Relaxed structures from a DFT study of interstitial H in amorphous In-Ga oxide (In:Ga = 2:1)

They can include metastable forms and reference structures, such as a clean host or a free molecule. Learned potentials proposed many of the starting structures, and made any amorphous part.

A periodic cell (Ga24HIn48O108, charge +1), relaxed in r2SCAN:
181
Lattice="13.1454 0 0 0 13.1454 0 0 0 13.1454" pbc="T T T"
In 7.595 0.791 0.101
Ga 4.835 2.728 0.157
Ga 10.763 2.65 0.206
O 11.914 6.051 0.343
O 4.639 6.503 0.434
O 3.307 11.768 0.427
O 9.663 8.182 0.522
O 5.872 12.738 0.586
In 11.963 12.73 0.6
O 11.247 10.739 0.689
O 9.067 12.646 0.732
O 6.977 5.148 0.822
O 2.296 8.656 0.816
O 3.787 1.27 0.927
O 7.179 9.921 0.911
O 0.592 0.9 1.03
O 9.088 2.155 1.035
O 1.505 5.711 0.959
O 6.379 2.296 1.071
In 7.945 7.043 1.124
In 9.16 10.573 1.064
O 3.863 3.959 1.278
In 13.05 4.508 1.478
In 5.404 10.969 1.549
Ga 12.561 9.849 1.776
O 1.025 10.925 1.797
In 2.265 12.964 1.849
In 10.921 6.97 1.903
O 11.476 3.082 1.964
In 7.874 3.662 2.041
O 12.84 8.009 2.126
In 5.273 5.651 2.333
O 4.419 9.34 2.331
O 9.233 5.587 2.444
In 5.324 1 2.496
O 11.432 0.063 2.602
In 9.247 0.597 2.606
Ga 2.933 3.64 2.833
O 6.706 7.227 2.756
In 2.407 9.551 2.825
In 12.895 1.657 2.909
O 1.133 3.346 2.914
O 9.268 11.377 3.044
O 4.048 12.459 3.066
O 12.154 5.582 3.193
O 6.237 4.06 3.29
O 9.964 8.121 3.341
O 7.15 0.71 3.434
O 11.873 10.241 3.498
O 1.392 0.439 3.736
O 3.954 2.277 3.741
O 8.977 2.786 3.668
In 10.574 4.116 3.745
O 3.661 5.116 3.691
Ga 0.288 6.913 3.736
O 6.213 11.017 3.663
O 1.902 7.883 3.918
In 5.697 8.758 3.97
Ga 10.923 11.806 4.007
In 8.542 6.902 4.326
O 1.55 10.63 4.538
O 12.012 2.63 4.617
Ga 4.663 11.554 4.605
O 9.678 0.242 4.713
Ga 10.909 9.002 4.678
In 8.065 10.879 4.662
O 1.24 5.676 4.868
O 4.759 7.155 4.885
O 7.609 8.78 4.905
Ga 0.806 12.231 4.935
In 5.171 3.777 5.011
Ga 2.978 6.502 5.055
O 12.447 7.849 5.122
In 8.002 1.598 5.159
O 4.23 9.881 5.159
In 3.02 1.226 5.328
O 12.181 12.507 5.297
In 0.364 3.906 5.407
O 9.867 5.311 5.371
O 7.198 5.806 5.439
O 10.148 10.606 5.431
In 1.055 9.038 5.806
In 11.152 1.121 5.992
O 4.24 12.682 5.993
O 9.888 8.004 6.088
O 6.844 3.074 6.188
O 1.851 2.784 6.281
O 4.161 5.211 6.339
Ga 5.734 6.419 6.38
O 1.652 13.046 6.394
O 4.438 2.326 6.54
In 11.327 6.542 6.483
O 2.492 7.692 6.541
O 7.35 10.789 6.613
O 9.535 2.468 6.724
In 8.291 4.526 6.74
O 12.292 4.772 6.849
O 7.361 0.569 6.938
In 8.237 8.932 7.119
In 4.004 9.085 7.095
O 12.612 9.933 7.054
O 5.931 8.099 7.223
In 10.912 11.112 7.348
O 12.409 1.958 7.412
O 2.117 10.352 7.445
Ga 3.078 12.005 7.419
Ga 5.966 1.964 7.638
In 3.204 3.885 7.621
O 10.345 13.086 7.751
O 6.563 5.427 7.879
In 6.407 12 7.939
Ga 8.909 1.193 8.041
In 1.045 1.263 8.04
In 11.268 3.533 8.211
O 4.551 10.994 8.171
Ga 0.622 10.071 8.522
O 9.454 10.19 8.499
O 9.448 4.695 8.567
O 11.217 6.915 8.565
O 8.213 7.6 8.787
O 2.48 13.059 8.821
O 5.413 0.575 8.88
O 7.482 2.2 8.935
O 2.147 5.348 8.938
O 4.824 3.299 8.992
O 2.079 2.764 9.063
Ga 9.531 6.443 9.234
O 0.681 8.369 9.225
O 3.915 8.411 9.157
In 6.135 7.697 9.27
O 10.125 2.038 9.419
Ga 5.942 4.685 9.409
O 12.923 11.287 9.563
O 7.681 12.343 9.641
In 2.373 7.21 9.745
O 12.425 4.022 9.898
Ga 1.087 4.204 9.915
Ga 12.289 7.592 9.895
O 6.323 9.624 10.051
Ga 8.967 11.031 10.066
Ga 6.709 0.839 10.219
O 0.103 1.022 10.207
H 4.621 12.708 10.231
In 11.229 0.558 10.337
O 5.183 6.178 10.288
In 4.252 10.203 10.267
In 8.741 3.198 10.545
In 1.418 12.443 10.512
In 3.616 2.402 10.56
O 7.228 4.524 10.702
O 11.175 8.749 10.818
O 2.259 10.525 10.839
O 10.464 11.876 10.815
O 9.917 6.428 11.037
O 4.74 12.13 11.011
O 0.019 6.44 11.056
O 8.023 1.369 11.377
In 11.996 10.523 11.449
O 1.923 3.646 11.521
O 2.53 0.818 11.646
In 11.601 5.063 11.624
O 8.8 9.854 11.562
O 5.221 1.448 11.661
O 2.625 7.054 11.832
Ga 9.641 8.13 11.763
O 4.602 3.996 11.938
O 10.018 3.772 12.076
In 6.15 5.638 12.12
In 6.783 9.387 12.067
In 0.665 1.876 12.184
O 7.423 7.395 12.227
O 4.688 9.416 12.342
O 0.201 11.979 12.275
O 11.415 1.113 12.452
Ga 4.221 13.142 12.58
O 12.621 3.468 12.81
In 2.966 5.099 12.772
O 13.124 9.271 12.806
In 1.763 10.458 12.89
In 0.588 7.315 13.082
Ga 3.766 8.034 13.079

A periodic cell (Ga24HIn48O108, charge +1), relaxed in HSE06:
181
Lattice="13.1454 0 0 0 13.1454 0 0 0 13.1454" pbc="T T T"
In 7.523 0.831 0.118
Ga 10.742 2.646 0.218
Ga 4.798 2.73 0.173
O 11.896 6.036 0.337
O 4.617 6.503 0.434
O 9.65 8.146 0.516
O 3.283 11.783 0.457
In 12.019 12.721 0.623
O 5.834 12.762 0.646
O 11.219 10.76 0.679
O 6.961 5.139 0.83
O 2.305 8.664 0.798
O 8.968 12.681 0.758
O 1.473 5.718 0.921
O 7.188 9.972 0.88
O 0.597 0.9 1.032
O 3.742 1.274 1.003
O 9.054 2.185 1.036
O 6.34 2.315 1.106
In 7.937 7.015 1.125
In 9.145 10.631 1.068
O 3.834 3.963 1.277
In 13.039 4.509 1.466
In 5.43 10.977 1.579
Ga 12.542 9.835 1.745
O 1.002 10.911 1.797
In 10.908 6.957 1.893
In 2.277 12.988 1.873
O 11.468 3.086 1.962
In 7.841 3.667 2.065
O 12.815 7.998 2.12
In 5.254 5.667 2.329
O 9.214 5.602 2.444
O 4.401 9.405 2.388
In 5.307 1 2.518
O 11.426 0.077 2.583
In 9.237 0.62 2.589
O 6.678 7.245 2.732
Ga 2.925 3.647 2.839
In 2.378 9.544 2.802
In 12.896 1.671 2.901
O 1.13 3.345 2.868
O 9.26 11.381 3.047
O 4.041 12.488 3.119
O 12.141 5.582 3.177
O 6.218 4.103 3.31
O 9.963 8.103 3.338
O 7.148 0.758 3.427
O 11.855 10.239 3.466
O 1.38 0.447 3.729
O 8.972 2.823 3.669
In 10.579 4.121 3.745
O 3.638 5.143 3.668
Ga 0.269 6.911 3.733
O 6.219 11.03 3.681
O 3.947 2.303 3.778
O 1.881 7.885 3.902
In 5.678 8.748 3.991
Ga 10.924 11.814 3.979
In 8.541 6.9 4.314
O 1.556 10.631 4.535
O 12.039 2.65 4.611
Ga 10.913 9 4.65
In 8.069 10.837 4.65
Ga 4.659 11.548 4.618
O 9.698 0.281 4.672
O 1.225 5.67 4.858
O 4.752 7.143 4.891
O 7.597 8.764 4.9
Ga 0.817 12.238 4.927
In 5.174 3.768 5.019
Ga 2.965 6.507 5.032
In 8.019 1.601 5.143
O 12.444 7.852 5.123
O 4.277 9.885 5.214
In 3.037 1.228 5.35
O 12.188 12.512 5.261
In 0.37 3.912 5.448
O 9.872 5.313 5.365
O 10.155 10.604 5.4
O 7.218 5.829 5.452
In 1.055 9.046 5.792
In 11.178 1.125 5.963
O 4.243 12.677 6.014
O 9.896 8.009 6.071
O 6.864 3.063 6.174
O 1.871 2.796 6.295
O 4.168 5.182 6.329
Ga 5.732 6.404 6.381
O 1.662 13.06 6.382
In 11.318 6.544 6.475
O 2.484 7.704 6.516
O 4.46 2.316 6.558
O 7.399 10.767 6.616
O 9.562 2.465 6.705
In 8.296 4.527 6.726
O 7.362 0.558 6.914
O 12.274 4.776 6.852
O 12.629 9.96 7.044
In 8.264 8.911 7.111
In 3.991 9.076 7.119
O 5.896 8.07 7.238
In 10.907 11.104 7.302
O 12.423 1.96 7.403
O 2.125 10.353 7.447
Ga 3.079 12.002 7.428
Ga 5.997 1.942 7.623
In 3.234 3.871 7.638
O 10.345 13.069 7.651
O 6.565 5.376 7.856
In 6.407 11.976 7.892
Ga 8.954 1.176 7.988
In 1.05 1.269 8.045
In 11.277 3.522 8.214
O 4.558 11.001 8.188
O 9.461 4.689 8.549
Ga 0.628 10.064 8.515
O 9.504 10.154 8.476
O 11.209 6.931 8.55
O 8.201 7.573 8.752
O 2.449 13.052 8.815
O 5.463 0.555 8.895
O 7.537 2.161 8.902
O 2.165 5.343 8.947
O 4.832 3.289 9.016
O 2.094 2.757 9.071
Ga 9.532 6.436 9.223
O 0.683 8.36 9.217
O 3.899 8.432 9.178
In 6.134 7.715 9.271
O 10.137 2.001 9.418
Ga 5.957 4.68 9.406
O 12.97 11.262 9.594
O 7.733 12.288 9.574
In 2.373 7.211 9.736
O 12.439 4.04 9.883
Ga 1.101 4.193 9.911
Ga 12.285 7.589 9.883
Ga 9.013 10.984 10.041
Ga 6.84 0.756 10.118
O 6.319 9.615 10.068
O 0.089 1.024 10.25
O 5.227 6.182 10.273
In 4.269 10.226 10.291
H 4.689 12.731 10.284
In 11.226 0.579 10.429
In 8.739 3.172 10.532
In 1.421 12.449 10.525
In 3.623 2.425 10.592
O 7.228 4.487 10.706
O 11.204 8.753 10.83
O 10.485 11.866 10.784
O 2.296 10.56 10.882
O 9.927 6.436 11.02
O 13.137 6.45 11.065
O 4.78 12.148 11.058
O 7.969 1.361 11.386
In 12.015 10.527 11.443
O 1.927 3.651 11.523
O 8.802 9.814 11.524
In 11.606 5.049 11.621
O 2.509 0.821 11.655
O 5.125 1.493 11.782
O 2.616 7.049 11.812
Ga 9.681 8.127 11.772
O 10.04 3.735 12.033
O 4.591 4.037 11.956
In 6.145 5.617 12.121
In 6.793 9.36 12.072
In 0.692 1.886 12.201
O 7.383 7.372 12.257
O 4.704 9.4 12.341
O 0.2 11.969 12.281
O 11.369 1.085 12.509
Ga 4.191 0.011 12.62
O 12.617 3.449 12.81
In 2.959 5.112 12.779
O 13.114 9.279 12.837
In 1.763 10.468 12.907
Ga 3.756 8.024 13.041
In 0.564 7.317 13.07

A periodic cell (Ga24HIn48O108, charge +1), relaxed in r2SCAN:
181
Lattice="13.1454 0 0 0 13.1454 0 0 0 13.1454" pbc="T T T"
In 7.556 0.772 0.081
Ga 10.767 2.618 0.199
Ga 4.773 2.698 0.181
O 11.914 6.072 0.305
O 4.631 6.504 0.454
O 9.673 8.157 0.489
O 3.298 11.737 0.551
In 11.931 12.708 0.557
O 11.291 10.675 0.714
O 9.058 12.616 0.671
O 6.971 5.133 0.822
O 2.275 8.674 0.81
O 5.87 12.747 0.801
O 1.489 5.728 0.941
O 7.24 9.847 0.906
O 0.541 0.893 1.006
O 3.724 1.231 1.014
O 9.052 2.119 0.983
In 9.192 10.547 1.049
O 6.343 2.279 1.083
In 7.947 7.022 1.105
O 3.817 3.947 1.264
In 13.04 4.516 1.444
In 5.394 10.815 1.363
O 0.972 10.921 1.784
O 11.446 3.094 1.946
In 10.925 6.995 1.876
Ga 12.522 9.906 1.934
In 2.226 13.006 1.9
In 7.838 3.636 2.021
O 12.827 8.068 2.086
In 5.269 5.685 2.346
O 9.242 5.613 2.425
O 4.387 9.324 2.358
In 5.325 0.926 2.521
O 11.393 0.046 2.581
In 9.219 0.566 2.578
O 6.716 7.251 2.743
Ga 2.905 3.656 2.827
In 2.376 9.552 2.799
In 12.839 1.663 2.875
O 1.102 3.356 2.906
O 9.259 11.402 3.025
O 12.157 5.605 3.15
O 6.256 4.118 3.305
O 9.97 8.165 3.316
O 3.868 12.706 3.409
O 7.168 0.702 3.478
O 8.985 2.78 3.619
O 11.867 10.286 3.613
O 6.143 11.039 3.597
O 1.257 0.445 3.722
O 3.962 2.346 3.741
In 10.561 4.138 3.716
O 3.634 5.146 3.661
Ga 0.282 6.907 3.727
O 1.885 7.884 3.903
In 5.677 8.773 3.978
Ga 10.879 11.844 4.062
In 8.537 6.922 4.283
O 1.532 10.622 4.511
O 11.996 2.643 4.599
In 8.009 10.896 4.597
O 9.707 0.258 4.722
Ga 10.878 9.005 4.71
Ga 4.673 11.56 4.653
O 1.234 5.678 4.867
O 4.758 7.143 4.853
O 7.603 8.801 4.877
Ga 0.79 12.221 4.934
In 5.147 3.788 4.986
Ga 2.974 6.506 5.041
O 12.438 7.843 5.102
In 3.11 1.143 5.246
In 8.034 1.639 5.152
O 4.237 9.889 5.206
O 9.86 5.319 5.328
In 0.388 3.886 5.372
O 7.205 5.865 5.448
O 10.091 10.618 5.443
O 12.172 12.487 5.38
In 1.063 9.027 5.782
In 11.182 1.15 5.984
O 9.881 7.991 6.069
O 4.422 12.665 6.135
O 6.843 3.097 6.155
O 1.859 2.738 6.256
O 4.144 5.21 6.321
O 1.751 13.022 6.33
Ga 5.714 6.435 6.368
O 4.427 2.321 6.513
In 11.33 6.52 6.455
O 2.506 7.703 6.534
O 7.324 10.816 6.55
O 9.573 2.472 6.725
In 8.27 4.578 6.726
O 12.3 4.748 6.81
O 7.44 0.627 6.974
O 12.627 9.912 7.027
In 8.23 8.957 7.078
O 5.912 8.111 7.211
In 3.995 9.109 7.15
In 10.94 11.123 7.322
O 12.394 1.948 7.449
O 2.142 10.381 7.435
Ga 3.128 12.026 7.457
Ga 5.926 1.998 7.599
In 3.183 3.894 7.614
In 6.368 12.07 7.811
O 10.405 13.092 7.849
O 6.53 5.442 7.878
Ga 8.955 1.208 8.03
In 1.091 1.308 7.953
In 11.248 3.554 8.194
O 4.574 11.016 8.246
O 9.48 10.164 8.436
O 9.483 4.76 8.461
O 11.27 6.924 8.53
Ga 0.643 10.058 8.482
O 8.221 7.605 8.74
O 7.498 2.491 8.787
O 2.486 13.122 8.795
O 5.519 0.64 8.883
O 2.147 5.37 8.939
O 4.802 3.291 8.979
O 2.055 2.796 9.061
Ga 9.569 6.478 9.181
In 6.139 7.668 9.248
O 0.734 8.383 9.233
O 3.945 8.48 9.218
Ga 5.942 4.662 9.406
H 7.062 2.004 9.505
O 10.025 2.024 9.47
O 12.953 11.29 9.512
O 7.601 12.157 9.607
In 2.437 7.225 9.753
O 12.395 3.998 9.89
Ga 1.06 4.251 9.928
Ga 12.348 7.571 9.873
Ga 8.957 10.946 10.019
O 6.351 9.555 10.079
In 11.242 0.488 10.199
O 0.089 1.027 10.172
O 5.184 6.157 10.277
In 4.381 10.342 10.322
Ga 6.291 0.138 10.519
In 1.408 12.47 10.47
In 3.575 2.385 10.561
In 8.689 3.094 10.712
O 7.212 4.463 10.72
O 11.173 8.71 10.746
O 10.451 11.832 10.757
O 2.419 10.681 10.895
O 0.055 6.369 11.006
O 9.919 6.393 10.993
O 7.674 1.243 11.235
O 5.158 12.063 11.339
In 12.006 10.497 11.359
O 1.892 3.637 11.523
O 8.836 9.801 11.539
In 11.582 5.053 11.604
O 2.482 0.772 11.671
Ga 9.684 8.092 11.737
O 5.04 1.45 11.793
O 2.658 7.067 11.839
O 4.585 4.002 11.945
O 9.983 3.776 12.129
In 6.121 5.603 12.125
In 6.833 9.323 12.06
In 0.615 1.853 12.156
O 7.422 7.33 12.213
O 0.165 11.973 12.234
O 11.378 1.093 12.399
O 0.101 9.222 12.477
O 4.76 9.46 12.514
Ga 4.152 13.104 12.639
O 12.587 3.457 12.797
In 2.955 5.098 12.765
In 1.73 10.482 12.879
In 0.593 7.328 13.044
Ga 3.767 8.043 13.109

A periodic cell (Ga24HIn48O108, charge +1), relaxed in HSE06:
181
Lattice="13.1454 0 0 0 13.1454 0 0 0 13.1454" pbc="T T T"
In 7.49 0.838 0.093
Ga 10.74 2.626 0.219
Ga 4.747 2.715 0.207
O 11.892 6.034 0.305
O 4.604 6.5 0.443
O 9.669 8.104 0.481
O 3.297 11.763 0.573
In 12.013 12.722 0.605
O 11.209 10.754 0.66
O 8.935 12.683 0.721
O 6.945 5.13 0.831
O 2.291 8.68 0.792
O 5.832 12.758 0.816
O 1.458 5.723 0.897
O 7.247 9.902 0.869
O 0.57 0.918 1.006
O 9.014 2.178 0.991
O 3.715 1.242 1.052
O 6.311 2.305 1.119
In 7.945 6.997 1.109
In 9.152 10.647 1.062
O 3.777 3.954 1.258
In 5.39 10.811 1.344
In 13.028 4.511 1.44
Ga 12.519 9.839 1.743
O 0.964 10.923 1.788
O 11.445 3.092 1.95
In 10.907 6.954 1.873
In 2.249 13.031 1.911
In 7.819 3.662 2.055
O 12.807 8.006 2.103
In 5.255 5.713 2.34
O 9.213 5.603 2.424
O 4.359 9.411 2.421
In 5.322 0.934 2.536
O 11.393 0.076 2.564
In 9.206 0.607 2.574
O 6.689 7.28 2.719
Ga 2.897 3.685 2.837
In 2.337 9.549 2.791
In 12.848 1.682 2.882
O 1.099 3.365 2.879
O 9.246 11.419 3.03
O 12.138 5.584 3.152
O 6.237 4.167 3.315
O 9.949 8.12 3.301
O 7.16 0.759 3.475
O 11.832 10.252 3.456
O 3.877 12.765 3.487
O 8.982 2.812 3.63
O 3.615 5.196 3.628
O 6.163 11.056 3.619
O 1.255 0.447 3.69
In 10.57 4.132 3.732
Ga 0.26 6.909 3.721
O 3.958 2.39 3.764
O 1.868 7.886 3.897
In 5.66 8.783 3.995
Ga 10.911 11.828 3.986
In 8.527 6.923 4.285
O 1.531 10.613 4.515
O 12.021 2.65 4.609
Ga 10.892 9 4.63
In 8.026 10.869 4.598
O 9.719 0.289 4.677
Ga 4.7 11.566 4.672
O 1.221 5.677 4.852
O 4.749 7.153 4.865
O 7.587 8.796 4.879
Ga 0.815 12.228 4.903
In 5.166 3.788 4.991
Ga 2.959 6.525 5.012
In 8.062 1.638 5.148
O 12.432 7.854 5.101
In 3.163 1.138 5.247
O 9.854 5.318 5.328
O 4.282 9.909 5.26
O 12.192 12.484 5.301
In 0.392 3.897 5.402
O 10.134 10.606 5.379
O 7.212 5.88 5.458
In 1.052 9.034 5.783
In 11.197 1.12 5.965
O 9.882 7.999 6.035
O 6.868 3.089 6.136
O 4.461 12.652 6.176
O 1.877 2.749 6.263
O 4.155 5.185 6.304
O 1.792 13.032 6.289
Ga 5.708 6.426 6.367
In 11.31 6.528 6.443
O 4.457 2.313 6.518
O 2.492 7.713 6.515
O 7.39 10.811 6.566
O 9.602 2.468 6.728
In 8.271 4.579 6.718
O 12.28 4.758 6.805
O 7.44 0.623 6.96
O 12.645 9.949 7.04
In 8.251 8.934 7.068
O 5.88 8.087 7.229
In 3.98 9.097 7.166
In 10.917 11.099 7.267
O 12.411 1.929 7.441
O 2.147 10.377 7.443
Ga 3.137 12.011 7.462
Ga 5.969 1.964 7.572
In 3.219 3.877 7.617
O 10.376 13.06 7.689
In 6.365 12.048 7.785
In 1.118 1.311 7.902
O 6.532 5.402 7.859
Ga 8.988 1.175 7.996
In 11.252 3.532 8.174
O 4.577 11.013 8.275
O 9.499 4.757 8.441
O 9.516 10.127 8.421
O 11.25 6.96 8.511
Ga 0.651 10.058 8.498
O 8.205 7.581 8.709
O 7.515 2.464 8.781
O 2.422 13.088 8.777
O 5.558 0.626 8.88
O 2.157 5.347 8.94
O 4.802 3.29 8.999
O 2.079 2.763 9.056
Ga 9.563 6.471 9.169
In 6.133 7.672 9.248
O 0.738 8.371 9.233
O 3.92 8.479 9.228
Ga 5.963 4.651 9.402
H 7.061 1.955 9.467
O 10.028 1.96 9.467
O 13.012 11.243 9.602
O 7.611 12.103 9.581
In 2.429 7.207 9.736
O 12.409 4.031 9.856
Ga 1.079 4.196 9.897
Ga 12.339 7.57 9.852
Ga 8.989 10.92 9.992
O 6.317 9.528 10.11
O 0.072 1.034 10.283
O 5.222 6.15 10.267
In 4.376 10.341 10.342
In 11.23 0.54 10.388
Ga 6.334 0.077 10.495
In 1.411 12.479 10.495
In 3.609 2.401 10.581
In 8.675 3.051 10.691
O 7.211 4.426 10.73
O 10.468 11.828 10.725
O 11.252 8.722 10.805
O 0.018 6.413 11.039
O 9.944 6.414 10.972
O 2.431 10.688 10.957
O 7.665 1.209 11.237
O 5.157 12.079 11.337
In 12.007 10.52 11.42
O 1.906 3.639 11.509
O 8.842 9.753 11.484
In 11.592 5.037 11.595
O 2.512 0.779 11.666
O 5.038 1.479 11.847
O 2.642 7.074 11.817
Ga 9.744 8.095 11.75
O 4.572 4.018 11.96
O 10.014 3.728 12.06
In 6.119 5.583 12.125
In 6.853 9.291 12.062
In 0.687 1.883 12.187
O 7.375 7.304 12.247
O 0.185 11.965 12.267
O 11.297 1.057 12.49
O 4.782 9.459 12.548
Ga 4.173 13.118 12.658
O 12.587 3.434 12.796
In 2.949 5.114 12.763
O 13.121 9.28 12.803
In 1.744 10.497 12.918
In 0.56 7.321 13.042
Ga 3.761 8.038 13.073

A periodic cell (Ga24HIn48O108, charge +1), relaxed in r2SCAN:
181
Lattice="13.1454 0 0 0 13.1454 0 0 0 13.1454" pbc="T T T"
Ga 3.783 8.078 0.005
In 7.616 0.729 0.109
Ga 10.724 2.606 0.152
Ga 4.774 2.715 0.187
O 11.89 6.07 0.268
O 3.296 11.731 0.445
O 4.635 6.536 0.523
O 9.658 8.17 0.509
In 11.873 12.697 0.522
O 11.317 10.624 0.699
O 9.165 12.596 0.681
O 5.89 12.77 0.738
O 6.971 5.153 0.819
O 2.268 8.69 0.821
O 0.553 0.871 0.92
O 7.205 9.95 0.916
O 3.724 1.212 0.984
O 9.057 2.095 0.994
O 1.457 5.75 1.015
O 6.349 2.273 1.057
In 7.972 7.002 1.126
In 9.204 10.509 1.073
O 3.798 3.914 1.28
In 13.017 4.49 1.419
In 5.4 10.929 1.539
O 0.99 10.918 1.755
In 2.238 12.968 1.842
O 11.445 3.056 1.918
In 10.935 6.995 1.872
In 7.829 3.63 2.005
O 12.829 8.074 2.04
Ga 12.545 9.917 1.966
O 4.429 9.293 2.316
O 9.262 5.6 2.407
In 5.285 5.73 2.425
In 5.327 0.951 2.51
O 11.445 0.02 2.571
In 9.273 0.567 2.591
In 12.879 1.637 2.844
Ga 2.913 3.594 2.846
O 6.764 7.268 2.757
In 2.424 9.57 2.793
O 1.108 3.326 2.874
O 9.301 11.372 3.039
O 12.17 5.591 3.117
O 4.011 12.437 3.102
O 6.222 4.077 3.271
O 10.004 8.166 3.33
O 7.182 0.673 3.43
O 8.986 2.762 3.596
O 11.91 10.277 3.644
O 1.347 0.439 3.704
In 10.572 4.11 3.697
O 3.642 5.068 3.698
Ga 0.304 6.875 3.702
O 6.199 11.001 3.655
O 3.963 2.256 3.764
O 1.886 7.888 3.871
In 5.723 8.773 3.983
Ga 10.914 11.834 4.087
In 8.585 6.913 4.306
O 1.581 10.658 4.506
O 12.026 2.625 4.575
In 8.067 10.887 4.634
Ga 4.65 11.545 4.616
O 9.738 0.24 4.709
Ga 10.913 8.994 4.74
O 1.254 5.662 4.848
O 4.789 7.095 4.751
O 7.645 8.787 4.904
Ga 0.837 12.257 4.946
In 5.164 3.79 5.005
Ga 2.995 6.488 5.044
In 8.033 1.611 5.126
O 12.454 7.802 5.075
O 4.234 9.867 5.165
O 9.897 5.312 5.3
In 3.093 1.249 5.391
In 0.373 3.887 5.386
O 7.217 5.827 5.397
O 12.213 12.503 5.371
O 10.135 10.617 5.482
In 1.07 9.019 5.713
In 11.2 1.144 5.998
O 4.307 12.687 6.029
O 6.86 3.086 6.084
O 9.909 7.978 6.085
O 1.871 2.808 6.314
O 4.154 5.263 6.332
Ga 5.751 6.447 6.334
O 1.709 13.083 6.4
In 11.341 6.505 6.477
O 2.525 7.72 6.494
O 4.461 2.394 6.592
O 7.322 10.8 6.561
O 9.619 2.483 6.655
In 8.286 4.523 6.709
O 12.349 4.769 6.849
O 7.472 0.61 6.926
O 12.616 9.84 6.952
In 8.274 8.971 7.087
In 3.985 9.143 7.128
O 5.888 8.12 7.176
O 12.431 1.987 7.42
O 2.114 10.391 7.438
In 10.989 11.131 7.385
Ga 3.081 12.05 7.472
In 3.189 3.967 7.648
Ga 6.016 2.098 7.712
O 6.597 5.487 7.823
In 6.394 12.107 7.787
O 10.426 13.118 7.88
Ga 8.903 1.323 8.016
In 1.092 1.376 8.064
In 11.261 3.557 8.203
O 4.566 11.068 8.186
O 9.549 4.832 8.363
Ga 0.602 9.945 8.425
O 11.286 6.958 8.55
O 9.5 10.169 8.455
O 7.581 2.577 8.687
O 5.479 0.654 8.816
O 8.223 7.652 8.762
O 2.426 13.083 8.884
O 4.854 3.439 8.98
O 2.204 5.412 9.025
O 2.088 2.861 9.138
Ga 9.571 6.5 9.161
In 6.141 7.777 9.234
O 0.751 8.32 9.247
O 3.969 8.551 9.201
O 10.049 2.07 9.442
Ga 6.049 4.772 9.375
O 12.761 11.135 9.41
O 7.625 12.214 9.563
In 2.517 7.277 9.812
O 12.397 3.928 9.921
Ga 12.369 7.528 9.92
Ga 1.007 4.437 10.045
Ga 8.911 10.95 10.017
In 11.148 0.461 10.119
O 0.036 0.95 10.131
O 6.384 9.657 10.069
O 5.221 6.244 10.259
In 4.383 10.42 10.296
Ga 6.324 0.246 10.417
In 1.152 12.268 10.371
In 3.663 2.773 10.589
In 8.527 3.014 10.6
H 2.795 0.577 10.655
O 7.242 4.569 10.733
O 11.134 8.596 10.816
O 2.383 10.655 10.822
O 10.406 11.823 10.79
O 0.081 6.229 10.969
O 9.846 6.345 10.983
O 7.636 1.219 11.296
O 5.189 12.156 11.261
In 11.873 10.407 11.426
O 8.825 9.808 11.549
O 2.44 0.613 11.571
O 1.881 3.664 11.597
In 11.472 5.014 11.586
Ga 9.56 8.037 11.743
O 4.902 1.555 11.761
O 2.657 7.062 11.889
O 9.898 3.685 12.043
O 4.607 4.125 12.003
In 0.504 1.855 12.069
In 6.138 5.688 12.126
In 6.796 9.41 12.085
O 7.46 7.41 12.226
O 0.084 11.896 12.195
O 0.173 9.157 12.309
O 11.392 1.092 12.352
O 4.714 9.437 12.386
Ga 4.259 13.088 12.644
O 12.536 3.469 12.766
In 1.733 10.46 12.83
In 2.954 5.148 12.876
In 0.576 7.326 13.08
